Relaxed point defects in LuAlS2Se (R3m)

Each is one defect in a periodic cell, named by the atoms that it adds and removes. Nearby atoms may have rearranged, and its site needn't be the most stable one. Unless it was free, the lattice is the bulk crystal's, which may come from another functional.

Al in place of one S atom (Al11Lu10S19Se10, charge -1), loosely relaxed in r2SCAN+rVV10:
50
Lattice="9.6383 -3.3388 0 -3.8553 2.2259 -9.1839 0 13.3552 0" pbc="T T T"
Lu 0.036 2.458 -9.153
Lu -3.824 2.328 -9.144
Lu 3.848 9.008 -9.15
Lu -1.89 12.372 -9.069
Lu 1.976 12.407 -8.975
S 3.912 4.521 -7.76
S 5.776 1.26 -7.731
S -0.088 4.728 -7.674
S -1.957 7.894 -7.662
S 1.936 7.843 -7.596
S 5.789 7.862 -7.566
S 0.022 11.171 -7.457
S 3.89 11.2 -7.471
S -1.857 14.617 -7.468
Al 2.388 1.752 -7.112
Al 0.782 3.521 -6.001
Al 5.827 1.073 -5.506
Al 3.889 4.387 -5.539
Al -1.995 7.561 -5.469
Al 1.868 7.584 -5.412
Al 5.742 7.675 -5.377
Al -0.063 10.905 -5.264
Al 3.766 11.01 -5.276
Al -2.029 14.415 -5.265
Al 1.365 0.613 -5.212
Se 3.712 2.06 -4.828
Se 1.912 5.3 -4.553
Se 7.651 2.098 -4.488
Se 5.667 -1.149 -4.356
Se 5.775 5.44 -4.441
Se -0.077 8.646 -4.384
Se 3.796 8.724 -4.365
Se 7.642 8.774 -4.329
Se -0.23 2.136 -4.128
Se 1.826 11.848 -4.054
S 5.729 1.259 -1.458
S 0.083 4.666 -1.51
S 1.948 1.172 -1.351
S 3.873 4.621 -1.412
S 7.715 4.628 -1.368
S 7.71 -2.254 -1.317
S 1.993 7.999 -1.306
S 5.802 8.01 -1.207
S 0.03 11.217 -1.22
S 3.931 11.281 -1.114
Lu 7.761 0.118 -0.364
Lu 1.92 3.481 -0.143
Lu 5.777 3.46 -0.113
Lu 0.023 6.822 -0.109
Lu 3.868 6.786 -0.011

Al in place of one S atom (Al11Lu10S19Se10, charge -3), loosely relaxed in r2SCAN+rVV10:
50
Lattice="9.6383 -3.3388 0 -3.8553 2.2259 -9.1839 0 13.3552 0" pbc="T T T"
Lu 0.237 2.198 -9.155
Lu 3.944 2.229 -9.089
Lu 2.008 12.338 -9.125
S 0.039 4.469 -7.656
S 3.958 4.508 -7.656
S -1.875 7.79 -7.702
S 5.864 7.817 -7.686
S 2.006 7.851 -7.672
S 0.037 11.126 -7.674
S 3.993 11.178 -7.666
S -1.835 14.524 -7.657
S 2.094 1.15 -7.576
S 5.888 1.139 -7.583
Al -1.954 7.71 -5.475
Al 1.963 7.703 -5.458
Al 5.846 7.695 -5.469
Al 0.093 11.053 -5.456
Al 3.959 3.842 -5.387
Al 0.026 4.501 -5.42
Al 3.869 11.108 -5.434
Al -1.997 14.439 -5.433
Al 5.436 1.315 -5.309
Al 2.946 1.465 -4.638
Se 5.783 -1.218 -4.451
Se -0.044 2.21 -4.547
Se 7.729 2.195 -4.464
Se 2.022 5.506 -4.545
Se 5.83 5.52 -4.498
Se 0.005 8.806 -4.523
Se 3.917 8.816 -4.511
Se 1.951 12.053 -4.45
Se -1.86 12.178 -4.511
Al 0.037 2.26 -2.061
Se 2.297 1.137 -1.898
S 0.044 4.529 -1.571
S 7.707 -2.192 -1.522
S 5.923 1.16 -1.36
S 3.911 4.45 -1.376
S 7.775 4.521 -1.383
S 1.973 7.831 -1.395
S 5.853 7.895 -1.352
S 0.078 11.249 -1.383
S 3.947 11.157 -1.355
Lu 0.037 6.697 -0.08
Lu 3.919 6.689 -0.119
Lu 7.793 6.76 -0.1
Lu 1.991 10.075 -0.1
Lu 0.124 0.16 -0.029
Lu 1.91 3.284 -0.038
Lu 5.866 3.36 -0.049

Al in place of one S atom (Al11Lu10S19Se10, charge +2, atomic moments summing to 0.4 μB), loosely relaxed in r2SCAN+rVV10:
50
Lattice="9.6383 -3.3388 0 -3.8553 2.2259 -9.1839 0 13.3552 0" pbc="T T T"
Lu 0.037 2.206 -9.129
Lu 3.793 2.285 -9.118
Lu -3.75 2.199 -9.036
Lu -1.852 5.499 -9.035
S 0.065 11.109 -7.66
S 1.935 1.068 -7.614
S 0.094 4.423 -7.551
S 3.891 4.476 -7.598
S -1.904 7.764 -7.603
S 1.978 7.804 -7.64
S 5.832 7.77 -7.641
S 3.882 11.154 -7.614
S -1.848 14.399 -7.557
S 5.763 1.121 -7.532
Al 0.011 11.088 -5.455
Al 2.048 1.017 -5.423
Al 3.875 4.433 -5.39
Al 0.031 4.557 -5.369
Al 5.784 7.739 -5.434
Al -1.92 7.778 -5.39
Al 1.946 7.788 -5.438
Al 3.867 11.088 -5.401
Al -2.014 14.346 -5.376
Al 5.814 1.073 -5.33
Se 0.023 2.189 -4.55
Se 3.868 2.2 -4.352
Se 5.792 5.53 -4.377
Se 1.973 5.571 -4.359
Se 7.723 8.812 -4.373
Se 0.019 8.88 -4.406
Se 3.876 8.866 -4.406
Se 1.933 12.193 -4.381
Se 5.788 -1.168 -4.337
Se 7.728 2.21 -4.329
Al 0.321 2.059 -2.036
S 7.858 -2.146 -1.377
S 0.009 4.318 -1.377
S 7.759 4.446 -1.37
S 1.944 7.761 -1.388
S 5.814 7.793 -1.394
S 3.89 11.192 -1.362
S 5.755 1.106 -1.328
S 3.803 4.351 -1.339
S 0.08 11.246 -1.341
Lu 5.814 3.366 -0.052
Lu 3.88 6.64 -0.086
Lu 7.767 6.693 -0.087
Lu 1.969 9.991 -0.089
Lu 5.807 9.99 -0.09
Lu 0.041 6.681 -0.044

Al in place of one S atom (Al11Lu10S19Se10, charge +4, atomic moments summing to 0.3 μB), loosely relaxed in r2SCAN+rVV10:
50
Lattice="9.6383 -3.3388 0 -3.8553 2.2259 -9.1839 0 13.3552 0" pbc="T T T"
Lu 0.108 2.306 -9.151
Lu -1.86 5.663 -9.132
Lu 3.919 8.831 -8.985
Lu 1.916 12.358 -9.037
Lu 5.893 -1.029 -8.845
S 2.015 1.225 -7.604
S 0.065 4.507 -7.598
S 3.948 4.527 -7.637
S 1.934 7.828 -7.585
S 5.941 7.799 -7.624
S -1.857 7.861 -7.635
S 0.05 11.127 -7.625
S -1.784 14.459 -7.575
S 5.813 1.236 -7.545
S 3.914 11.187 -7.509
Al 2.02 1.169 -5.386
Al -1.824 1.296 -5.379
Al 0.081 4.523 -5.381
Al 3.905 4.477 -5.422
Al 5.731 7.727 -5.432
Al -1.862 7.826 -5.412
Al 1.981 7.8 -5.362
Al 0.213 11.074 -5.421
Al 5.851 1.195 -5.313
Al 3.959 11.161 -5.284
Se -1.838 12.258 -4.591
Se 0.111 2.277 -4.352
Se 7.798 2.285 -4.363
Se 2.012 5.589 -4.37
Se 5.84 5.568 -4.381
Se 0.063 8.925 -4.354
Se 3.927 8.906 -4.351
Se 5.885 -1.061 -4.324
Se 3.906 2.278 -4.346
Se 2.005 12.292 -4.348
Al 7.818 8.963 -2.157
S 5.824 1.144 -1.375
S 0.095 4.423 -1.391
S 3.882 4.466 -1.366
S 2.033 7.875 -1.399
S 5.996 7.934 -1.382
S 7.864 -2.306 -1.343
S 7.769 4.588 -1.34
S 3.949 11.226 -1.316
S -0.001 11.319 -1.322
Lu 5.842 3.378 -0.062
Lu 0.07 6.701 -0.141
Lu 3.88 6.668 -0.073
Lu 2.043 10.033 -0.056
Lu 7.787 0.15 -0.03

Al in place of one S atom (Al11Lu10S19Se10, charge -2, atomic moments summing to 0.3 μB), loosely relaxed in r2SCAN+rVV10:
50
Lattice="9.6383 -3.3388 0 -3.8553 2.2259 -9.1839 0 13.3552 0" pbc="T T T"
Lu 0.218 2.171 -9.168
Lu 1.942 12.288 -9.177
Lu -1.759 5.606 -9.088
Lu -3.774 15.538 -9.057
Lu 3.883 2.291 -8.784
S 3.972 4.663 -7.655
S -1.879 7.843 -7.661
S 1.983 7.821 -7.687
S 5.867 7.827 -7.686
S 0.036 11.112 -7.694
S -1.803 14.44 -7.656
S 1.938 1.041 -7.576
S 6.016 1.074 -7.645
S 0.146 4.427 -7.65
S 3.894 11.131 -7.631
Al 1.974 7.702 -5.459
Al 5.847 7.707 -5.455
Al 0.102 11.073 -5.461
Al 5.436 1.454 -5.402
Al 4.022 3.812 -5.428
Al 0.088 4.552 -5.416
Al -1.948 7.738 -5.413
Al 3.848 11.142 -5.374
Al -2.046 14.429 -5.433
Al 2.933 1.502 -5.137
Se -0.022 2.203 -4.683
Se 5.783 -1.152 -4.482
Se -1.871 5.533 -4.489
Se 2.075 5.509 -4.543
Se 5.829 5.549 -4.473
Se 0.034 8.835 -4.529
Se 3.914 8.837 -4.517
Se -1.858 12.194 -4.516
Se 1.924 12.119 -4.441
Al -0.037 2.302 -2.286
Se 1.978 1.182 -1.64
S 7.866 -2.099 -1.352
S 0.044 4.353 -1.388
S 3.919 4.448 -1.394
S 7.805 4.513 -1.442
S 1.98 7.8 -1.433
S 5.85 7.873 -1.397
S 0.052 11.214 -1.373
S 3.934 11.158 -1.406
S 5.957 1.077 -1.301
Lu 5.906 3.359 -0.105
Lu 3.928 6.693 -0.128
Lu 7.756 6.72 -0.096
Lu 0.045 6.753 -0.069
Lu 1.988 10.028 -0.138

Al in place of one S atom (Al11Lu10S19Se10, charge -4, atomic moments summing to 0.4 μB), loosely relaxed in r2SCAN+rVV10:
50
Lattice="9.6383 -3.3388 0 -3.8553 2.2259 -9.1839 0 13.3552 0" pbc="T T T"
Lu 1.991 12.346 -9.17
Lu 3.907 2.209 -9.062
S 1.983 1.122 -7.658
S -1.871 7.756 -7.682
S 2.012 7.849 -7.666
S 5.861 7.806 -7.676
S 0.038 11.108 -7.686
S 3.987 11.199 -7.682
S 0.082 4.452 -7.642
S 3.962 4.497 -7.637
S -1.82 14.488 -7.641
S 5.823 1.159 -7.531
Al -1.959 7.71 -5.453
Al 5.862 7.715 -5.456
Al 0.093 11.061 -5.472
Al 3.876 11.144 -5.453
Al 3.977 3.782 -5.373
Al 0.075 4.511 -5.414
Al 1.976 7.705 -5.45
Al -1.998 14.46 -5.428
Al 5.393 1.413 -5.245
Al 2.902 1.469 -4.725
Se -0.042 2.221 -4.541
Se -1.86 5.535 -4.461
Se 2.064 5.511 -4.534
Se 5.849 5.556 -4.484
Se 0.017 8.82 -4.528
Se 3.924 8.847 -4.521
Se 1.944 12.075 -4.474
Se -1.846 12.199 -4.514
Se 5.782 -1.198 -4.45
Se 2.353 1.19 -2.023
Al 0.063 2.252 -2.049
S 7.726 -2.199 -1.514
S 0.036 4.504 -1.535
S 5.92 1.161 -1.367
S 3.906 4.423 -1.353
S 7.794 4.516 -1.36
S 1.968 7.811 -1.382
S 5.841 7.862 -1.354
S 3.904 11.139 -1.394
S 0.086 11.259 -1.371
Lu 0.047 6.662 -0.052
Lu 3.904 6.656 -0.108
Lu 7.803 6.767 -0.096
Lu 1.982 10.067 -0.096
Lu 4.001 0.004 -0.043
Lu 0.185 0.204 -0.003
Lu 1.902 3.203 -0.004
Lu 5.875 3.343 -0.047

Al in place of one Se atom (Al11Lu10S20Se9, charge +1), relaxed in r2SCAN+rVV10:
50
Lattice="9.6383 -3.3388 0 -3.8553 2.2259 -9.1839 0 13.3552 0" pbc="T T T"
Lu 1.93 5.689 -9.174
Lu -0.069 2.312 -9.078
Lu -1.942 5.58 -9.091
Lu 3.944 2.247 -8.877
S 3.876 11.14 -7.786
S -1.987 14.418 -7.783
S 5.836 7.847 -7.727
S 1.962 7.878 -7.664
S -0.015 11.192 -7.74
S 1.864 1.097 -7.587
S 0.042 4.504 -7.559
S 3.859 4.551 -7.562
S -1.915 7.856 -7.616
S 5.786 0.931 -7.34
Al 7.203 10.948 -5.573
Al 4.396 10.982 -5.598
Al 1.948 7.739 -5.453
Al 5.847 7.692 -5.503
Al 0.143 11.111 -5.515
Al 1.823 1.032 -5.361
Al -1.911 7.766 -5.414
Al -0.057 4.362 -5.341
Al 3.826 4.413 -5.348
Al 5.739 0.871 -4.979
Se 2.191 12.112 -4.578
Se -0.291 2.081 -4.532
Se 3.926 8.803 -4.512
Se 0.049 8.895 -4.478
Se -1.856 12.131 -4.517
Se 7.732 2.238 -4.354
Se 1.888 5.524 -4.389
Se 5.792 5.51 -4.415
Se 3.715 2.204 -4.35
Al 5.821 -0.705 -2.578
S 4.052 11.38 -1.583
S 7.556 -1.964 -1.508
S 1.927 7.801 -1.454
S 0.017 11.201 -1.515
S 7.698 4.435 -1.401
S 5.772 7.855 -1.424
S 1.951 1.188 -1.329
S 3.817 4.424 -1.322
S 5.843 1.12 -1.225
S -0.049 4.383 -1.222
Lu 7.733 6.706 -0.176
Lu 1.913 10.039 -0.221
Lu 0.001 0.028 -0.146
Lu 0.011 6.701 -0.08
Lu 3.846 6.7 -0.107
Lu 5.783 10.017 -0.055

Al in place of one Se atom (Al11Lu10S20Se9, charge +3), loosely relaxed in r2SCAN+rVV10:
50
Lattice="9.6383 -3.3388 0 -3.8553 2.2259 -9.1839 0 13.3552 0" pbc="T T T"
Lu -0.102 2.214 -9.118
Lu 3.898 2.237 -9.143
Lu 1.937 12.123 -8.986
S 5.8 1.01 -7.656
S 0.011 4.449 -7.682
S 1.91 1.128 -7.598
S 3.831 4.441 -7.645
S -1.935 7.743 -7.645
S 1.938 7.735 -7.644
S 5.807 7.756 -7.623
S -0.046 11.102 -7.573
S -2.022 14.444 -7.587
S 3.97 11.131 -7.518
Al 5.748 1.652 -5.604
Al -0.012 4.446 -5.472
Al 1.89 1.089 -5.39
Al 3.794 4.529 -5.423
Al 1.925 7.794 -5.433
Al 5.791 7.766 -5.411
Al -1.905 7.858 -5.443
Al 0.057 11.116 -5.359
Al -1.955 14.38 -5.37
Al 4.036 11.129 -5.263
Se -0.076 2.234 -4.403
Se 7.707 2.25 -4.42
Se 3.808 2.269 -4.389
Se 5.772 5.543 -4.408
Se 1.87 5.569 -4.396
Se 0.02 8.891 -4.379
Se 3.875 8.853 -4.377
Se 7.723 8.865 -4.351
Se 2.007 12.241 -4.365
Al 5.731 -1.262 -2.513
S 7.555 -2.203 -1.453
S 5.748 0.85 -1.546
S 1.919 1.062 -1.376
S -0.058 4.422 -1.38
S 3.867 4.432 -1.424
S 7.703 4.436 -1.401
S 1.949 7.79 -1.384
S 0.021 11.095 -1.393
S 3.981 11.11 -1.4
S 5.818 7.835 -1.294
Lu 1.93 3.34 -0.125
Lu 5.784 3.364 -0.11
Lu 3.862 6.645 -0.068
Lu 0.008 6.67 -0.088
Lu -0.012 13.274 -0.112
Lu 7.724 6.632 -0.036
Lu 1.891 9.948 -0.043

Al in place of one Se atom (Al11Lu10S20Se9, charge +5), loosely relaxed in r2SCAN+rVV10:
50
Lattice="9.6383 -3.3388 0 -3.8553 2.2259 -9.1839 0 13.3552 0" pbc="T T T"
Lu 1.959 5.744 -9.182
Lu -0.046 9.01 -9.181
Lu -0.126 2.417 -9.055
Lu 4.011 2.415 -9.044
Lu 1.934 12.265 -9.002
S -2.093 14.597 -7.762
S 5.88 1.067 -7.748
S 5.768 7.936 -7.678
S 4.046 11.272 -7.728
S 1.979 1.247 -7.648
S 0.029 4.626 -7.633
S 3.841 4.602 -7.564
S -1.931 7.861 -7.59
S 1.969 8.339 -7.311
S -0.176 11.627 -7.327
Al 3.104 10.164 -6.093
Al -1.159 13.541 -6.095
Al 5.824 1.609 -5.67
Al 2.059 0.863 -5.456
Al -0.008 4.181 -5.46
Al 5.757 7.643 -5.469
Al -1.92 7.706 -5.38
Al 3.821 4.395 -5.34
Al 1.891 7.564 -5.153
Al -0.074 10.933 -5.09
Se -0.014 1.825 -4.632
Se 2.092 11.885 -4.582
Se 3.901 2.082 -4.395
Se 7.739 2.055 -4.397
Se 5.778 5.452 -4.374
Se 1.84 5.3 -4.308
Se 3.879 8.72 -4.331
Se 7.601 8.808 -4.34
Se -0.056 8.69 -4.215
Al 5.769 -0.96 -1.993
S 0.015 11.214 -1.578
S 7.588 -2.018 -1.525
S 2.02 1.236 -1.47
S 3.979 11.313 -1.465
S 5.801 1.134 -1.437
S 7.677 4.518 -1.369
S -0.031 4.567 -1.381
S 1.957 7.889 -1.37
S 3.95 4.622 -1.333
S 5.705 7.97 -1.273
Lu 0.041 0.08 -0.344
Lu 7.735 6.799 -0.2
Lu 1.835 10.104 -0.155
Lu 1.959 3.488 -0.148
Lu 0.007 6.796 -0.049

Al in place of one Se atom (Al11Lu10S20Se9, charge -3), loosely relaxed in r2SCAN+rVV10:
50
Lattice="9.6383 -3.3388 0 -3.8553 2.2259 -9.1839 0 13.3552 0" pbc="T T T"
Lu -3.847 2.23 -9.177
Lu -0.051 2.229 -9.081
Lu 3.901 2.219 -9.105
Lu 1.959 12.227 -9.109
S -1.92 7.819 -7.654
S 1.919 7.761 -7.673
S 5.802 7.797 -7.659
S 1.94 1.127 -7.569
S 5.813 1.13 -7.613
S 0.024 4.502 -7.618
S 3.853 4.507 -7.64
S -0.025 11.118 -7.646
S 3.857 11.112 -7.626
S -1.931 14.443 -7.624
Al -0.028 4.403 -5.381
Al 3.854 4.376 -5.415
Al -1.89 7.735 -5.435
Al 1.973 7.775 -5.449
Al 5.782 7.818 -5.425
Al -0.013 11.195 -5.414
Al 7.144 -1.914 -5.287
Al 5.782 0.435 -5.32
Al 1.937 1.109 -5.324
Al 4.401 11.46 -5.312
Se -0.023 2.193 -4.478
Se 3.925 2.187 -4.489
Se 7.718 2.215 -4.488
Se 1.936 5.539 -4.463
Se 5.798 5.537 -4.494
Se 0.028 8.904 -4.5
Se 3.849 8.882 -4.508
Se 7.691 8.892 -4.492
Se 1.937 12.206 -4.494
Al 5.777 -1.14 -3.14
S 7.645 -2.167 -1.36
S 3.841 4.453 -1.377
S 7.7 4.476 -1.376
S 1.934 7.836 -1.39
S 5.779 7.84 -1.354
S 0.005 11.157 -1.383
S 3.958 11.222 -1.368
S 5.779 1.003 -1.347
S 1.95 1.113 -1.335
S -0.028 4.466 -1.348
Lu 5.772 3.324 -0.102
Lu 0.005 6.708 -0.08
Lu 3.85 6.69 -0.081
Lu 1.933 10.071 -0.06
Lu 1.893 3.328 -0.034
Lu 7.716 6.725 -0.044

Al in place of one Se atom (Al11Lu10S20Se9, charge +2, atomic moments summing to 0.4 μB), loosely relaxed in r2SCAN+rVV10:
50
Lattice="9.6383 -3.3388 0 -3.8553 2.2259 -9.1839 0 13.3552 0" pbc="T T T"
Lu -1.925 5.595 -9.182
Lu 1.925 12.197 -9.155
Lu -0.086 2.304 -9.077
Lu 3.94 2.266 -8.951
S 5.824 7.824 -7.708
S 1.965 7.853 -7.659
S 3.926 11.148 -7.719
S -0.037 11.173 -7.69
S -2.005 14.432 -7.724
S 1.88 1.111 -7.595
S 0.033 4.505 -7.594
S 3.855 4.529 -7.587
S -1.917 7.825 -7.631
S 5.803 0.97 -7.474
Al 5.829 7.721 -5.487
Al 0.091 11.101 -5.47
Al 4.195 11.078 -5.502
Al -2.22 14.362 -5.5
Al 1.853 1.053 -5.376
Al -0.028 4.402 -5.375
Al 3.836 4.432 -5.368
Al -1.929 7.761 -5.428
Al 1.948 7.766 -5.446
Al 5.732 0.97 -5.202
Se -0.196 2.135 -4.479
Se 7.749 8.836 -4.466
Se 0.026 8.878 -4.453
Se 3.929 8.86 -4.473
Se 2.107 12.15 -4.501
Se 3.764 2.192 -4.366
Se 7.702 2.194 -4.377
Se 1.904 5.542 -4.387
Se 5.791 5.527 -4.414
Al 5.796 -0.874 -2.479
S 7.554 -2.034 -1.5
S 0.021 11.177 -1.501
S 4.031 11.308 -1.53
S 1.956 1.158 -1.362
S 3.851 4.438 -1.366
S 7.703 4.438 -1.415
S 1.938 7.807 -1.445
S 5.787 7.859 -1.397
S 5.814 1.065 -1.329
S -0.054 4.393 -1.287
Lu 7.733 6.689 -0.155
Lu 1.895 10.014 -0.174
Lu 0.012 13.361 -0.164
Lu 0.015 6.692 -0.095
Lu 3.852 6.692 -0.101
Lu 5.795 3.447 -0.023

Al in place of one Se atom (Al11Lu10S20Se9, charge +4, atomic moments summing to 0.3 μB), loosely relaxed in r2SCAN+rVV10:
50
Lattice="9.6383 -3.3388 0 -3.8553 2.2259 -9.1839 0 13.3552 0" pbc="T T T"
Lu -0.042 9.033 -9.165
Lu -0.077 2.4 -9.125
Lu 1.94 12.34 -9.113
Lu 3.965 2.388 -9.029
S -2.069 14.613 -7.789
S 5.795 7.964 -7.688
S 4.016 11.306 -7.738
S 5.842 1.078 -7.625
S 1.955 1.228 -7.615
S 0.05 4.593 -7.611
S 3.831 4.616 -7.562
S -1.917 7.895 -7.562
S -0.156 11.646 -7.362
S 1.967 8.383 -7.293
Al 3.095 10.19 -6.102
Al -1.136 13.536 -6.141
Al 5.763 7.636 -5.487
Al 2.047 0.857 -5.423
Al 5.806 1.189 -5.434
Al 0.006 4.171 -5.436
Al 3.839 4.357 -5.351
Al -1.943 7.658 -5.364
Al 1.899 7.564 -5.154
Al -0.084 10.914 -5.135
Se -0.033 1.813 -4.619
Se 2.068 11.869 -4.569
Se 7.758 2.03 -4.379
Se 3.871 2.072 -4.361
Se 5.773 5.444 -4.375
Se 3.891 8.73 -4.35
Se 7.611 8.804 -4.376
Se 1.865 5.298 -4.304
Se -0.061 8.681 -4.226
Al 5.788 -0.865 -2.44
S -0.005 11.267 -1.565
S 7.566 -1.964 -1.515
S 4.021 11.366 -1.511
S 5.825 1.15 -1.392
S 2.004 1.274 -1.442
S 1.954 7.895 -1.366
S 7.685 4.538 -1.345
S -0.018 4.55 -1.311
S 3.916 4.624 -1.286
S 5.708 7.965 -1.284
Lu 0.015 0.149 -0.317
Lu 7.738 6.825 -0.179
Lu 1.865 10.157 -0.219
Lu 1.951 3.479 -0.043
Lu 5.806 3.458 -0.043
Lu 0.009 6.802 -0.023

Al in place of one Se atom (Al11Lu10S20Se9, charge -2, atomic moments summing to 0.4 μB), loosely relaxed in r2SCAN+rVV10:
50
Lattice="9.6383 -3.3388 0 -3.8553 2.2259 -9.1839 0 13.3552 0" pbc="T T T"
Lu 3.895 2.229 -9.092
Lu -0.081 2.254 -9.081
Lu 1.946 12.224 -9.083
S -1.927 7.818 -7.661
S 1.918 7.764 -7.661
S 5.809 7.804 -7.661
S -1.956 14.449 -7.671
S 1.915 1.142 -7.574
S 5.8 1.103 -7.609
S 0.018 4.51 -7.622
S 3.844 4.505 -7.641
S -0.039 11.129 -7.639
S 3.891 11.149 -7.603
Al 7.13 -1.916 -5.391
Al -0.01 4.391 -5.389
Al 3.878 4.352 -5.417
Al -1.889 7.753 -5.446
Al 1.961 7.755 -5.441
Al 5.81 7.804 -5.426
Al 0.014 11.199 -5.404
Al 5.927 0.518 -5.295
Al 1.928 1.089 -5.331
Al 4.449 11.284 -5.262
Se 3.942 2.136 -4.494
Se -0.067 2.172 -4.493
Se 7.746 2.229 -4.476
Se 1.952 5.508 -4.459
Se 5.809 5.529 -4.478
Se 3.859 8.835 -4.481
Se 0.027 8.905 -4.488
Se 7.701 8.938 -4.501
Se 2.001 12.189 -4.494
Al 5.68 -1.076 -2.945
S 7.572 -2.127 -1.422
S 5.763 0.992 -1.369
S 1.94 1.128 -1.369
S 3.837 4.458 -1.385
S 7.694 4.489 -1.377
S 1.935 7.831 -1.39
S -0.011 11.155 -1.4
S 3.963 11.242 -1.377
S -0.042 4.459 -1.344
S 5.787 7.854 -1.341
Lu 5.767 3.348 -0.105
Lu -0.004 6.71 -0.087
Lu 3.855 6.692 -0.079
Lu 1.919 10.065 -0.08
Lu -0.001 0.013 -0.05
Lu 1.89 3.333 -0.042
Lu 7.713 6.728 -0.028

One Al vacancy (Al18Lu19S38Se19, charge -3), relaxed in r2SCAN+rVV10:
94
Lattice="-3.8553 8.9035 -9.1839 -13.4936 3.3388 0 -3.8553 11.1294 9.1839" pbc="T T T"
S -15.422 11.131 -7.573
S -11.567 11.134 -7.587
S -7.71 11.131 -7.576
Al -9.63 7.784 -5.389
Al -5.784 7.799 -5.377
Al -15.409 11.126 -5.378
Al -11.554 11.129 -5.391
Al -7.706 11.154 -5.374
Al -17.353 14.479 -5.383
Al -13.457 14.506 -5.386
Al -9.542 14.526 -5.369
Se -5.779 5.576 -4.381
Se -15.413 8.893 -4.388
Se -11.574 8.895 -4.394
Se -7.711 8.916 -4.377
Se -3.844 8.902 -4.375
Se -9.653 12.233 -4.393
Se -5.769 12.24 -4.391
Se -13.486 12.255 -4.386
Se -15.417 15.597 -4.399
Se -11.55 15.601 -4.4
S -5.812 7.777 -1.361
S -15.39 11.117 -1.361
S -17.344 14.508 -1.355
S -11.564 4.463 -1.31
S -7.719 4.456 -1.321
S -3.853 4.491 -1.315
S -13.487 7.793 -1.328
S -9.649 7.789 -1.326
S -11.554 11.125 -1.327
S -7.679 11.114 -1.326
S -13.519 14.456 -1.317
S -9.645 14.464 -1.305
S -5.769 14.478 -1.318
S -15.417 17.82 -1.319
S -11.573 17.806 -1.297
S -7.708 17.818 -1.304
Lu -9.639 3.342 -0.023
Lu -5.764 3.381 -0.021
Lu -1.941 3.38 -0.02
Lu -11.57 6.689 -0.011
Lu -7.698 6.698 -0.013
Lu -13.501 10.033 -0.016
Lu -9.602 10.027 -0.026
Lu -5.694 9.972 0.049
Lu -7.693 13.33 -0.04
Lu -11.594 13.354 -0.026
Lu -17.345 16.684 -0.011
Lu -13.507 16.664 -0.021
Lu -9.633 16.689 -0.029
Lu -19.278 20.031 -0.029
Lu -15.416 20.038 -0.017
Lu -11.561 20.039 -0.022
Lu -3.853 6.789 0.054
Lu -15.505 13.311 0.052
S -5.81 5.55 1.602
S -13.498 5.563 1.605
S -9.646 5.559 1.599
S -15.398 8.888 1.601
S -11.56 8.907 1.586
S -7.741 8.9 1.598
S -3.854 8.913 1.55
S -13.461 12.239 1.6
S -9.634 12.256 1.589
S -5.79 12.281 1.597
S -15.41 15.62 1.605
S -11.556 15.591 1.607
S -7.71 15.59 1.596
S -17.347 18.94 1.602
S -13.487 18.93 1.599
S -9.635 18.927 1.612
Al -2.039 5.624 3.814
Al -11.606 8.945 3.786
Al -7.627 8.977 3.813
Al -5.792 12.12 3.808
Al -9.634 12.25 3.792
Al -13.593 12.312 3.814
Al -15.411 15.462 3.816
Al -11.574 15.575 3.807
Al -7.715 15.57 3.79
Al -17.347 18.861 3.797
Se -3.864 6.653 4.804
Se -13.526 10.032 4.774
Se -9.668 10.02 4.77
Se -5.811 10.028 4.801
Se -15.403 13.37 4.805
Se -11.552 13.354 4.782
Se -7.708 13.373 4.781
Se -17.351 16.662 4.781
Se -13.487 16.714 4.789
S -13.487 12.243 7.873
S -9.633 12.259 7.875
S -5.781 12.263 7.884
Lu -17.347 14.477 9.16
